Relaxed structures: I41/amd GdVO4(100) on P63/mmc MoTe2(0001)

1 cell of GdVO4(100) on 4 of MoTe2(0001), with [001] along [1-100]; the film is strained by −0.9% and −2.8% in the plane and +1.3% along its normal. The learned potential PET-MAD placed the film on the substrate, for up to three pairs of terminations. DFT then relaxed up to 6 Å on each side of the interface, with the rest of the substrate held and the rest of the film rigid, and the same atoms of each slab alone.

The strained slab of I41/amd GdVO4(100) alone (12 Gd, 48 O and 12 V atoms), relaxed in r2SCAN+rVV10:
72
Lattice="0 6.1415 0 -7.0916 0 0 0 0 33.6" pbc="T T F"
O -1.784 1.366 6.46
O -5.325 2.176 6.461
O -3.083 3.626 7.623
O -0.479 3.627 7.614
O -6.629 6.057 7.616
O -4.025 6.057 7.623
V -5.327 1.043 7.667
V -1.781 2.5 7.666
Gd -5.327 4.071 7.814
Gd -1.781 5.613 7.813
O -1.776 1.497 9.068
O -5.332 2.046 9.069
O -5.328 4.524 10.041
O -1.779 5.16 10.04
Gd -1.779 1.028 11.347
Gd -5.328 2.514 11.347
O -6.637 0.52 11.382
O -4.015 0.527 11.371
O -3.092 3.015 11.372
O -0.47 3.022 11.383
V -1.784 4.094 11.369
V -5.323 5.59 11.369
O -5.308 4.535 12.689
O -1.799 5.151 12.688
O -1.755 1.459 13.657
O -5.351 2.08 13.657
V -5.331 1.019 14.987
V -1.776 2.523 14.985
O -3.096 3.598 14.982
O -0.479 3.624 14.988
Gd -5.327 4.084 14.986
Gd -1.782 5.599 14.987
O -6.629 6.059 14.991
O -4.011 6.086 14.983
O -1.762 1.464 16.317
O -5.345 2.08 16.316
O -5.301 4.53 17.284
O -1.805 5.151 17.285
O -6.642 0.527 18.609
O -4.025 0.553 18.615
Gd -1.781 1.013 18.613
Gd -5.328 2.529 18.614
O -3.083 2.988 18.618
O -0.465 3.015 18.61
V -1.785 4.089 18.614
V -5.322 5.594 18.612
O -5.308 4.535 19.944
O -1.799 5.151 19.943
O -1.755 1.459 20.911
O -5.351 2.08 20.912
V -5.33 1.01 22.219
V -1.777 2.533 22.217
O -3.092 3.605 22.192
O -0.469 3.613 22.215
Gd -5.325 4.09 22.234
Gd -1.783 5.594 22.232
O -6.639 6.071 22.218
O -4.016 6.077 22.196
O -1.789 1.454 23.538
O -5.319 2.089 23.538
O -5.314 4.56 24.483
O -1.79 5.12 24.481
Gd -1.783 0.983 25.728
Gd -5.328 2.553 25.73
O -6.628 0.567 25.924
O -4.027 0.571 25.942
O -3.082 2.97 25.935
O -0.48 2.968 25.922
V -1.781 4.1 25.876
V -5.326 5.58 25.879
O -5.336 4.427 27.07
O -1.776 5.251 27.068
